Relaxed crystal structures

NbV2P (P42/n), relaxed in r2SCAN:
{"group": "P4_2/n", "origin": 2, "cell": {"a": 9.611, "c": 4.855}, "sites": [["V", "8g", 0.1661, 0.6647, 0.7469], ["V", "8g", 0.1055, 0.2518, 0.5033], ["Nb", "8g", 0.0477, 0.5437, 0.2491], ["P", "8g", 0.046, 0.2542, 0.0033]]}

NbV2P (P42/n), no spin, relaxed in r2SCAN:
{"group": "P4_2/n", "origin": 2, "cell": {"a": 9.619, "c": 4.854}, "sites": [["Nb", "8g", 0.1644, 0.6337, 0.7297], ["V", "8g", 0.1132, 0.2975, 0.513], ["V", "8g", 0.0883, 0.5277, 0.2452], ["P", "8g", 0.0549, 0.3083, 0.0104]]}
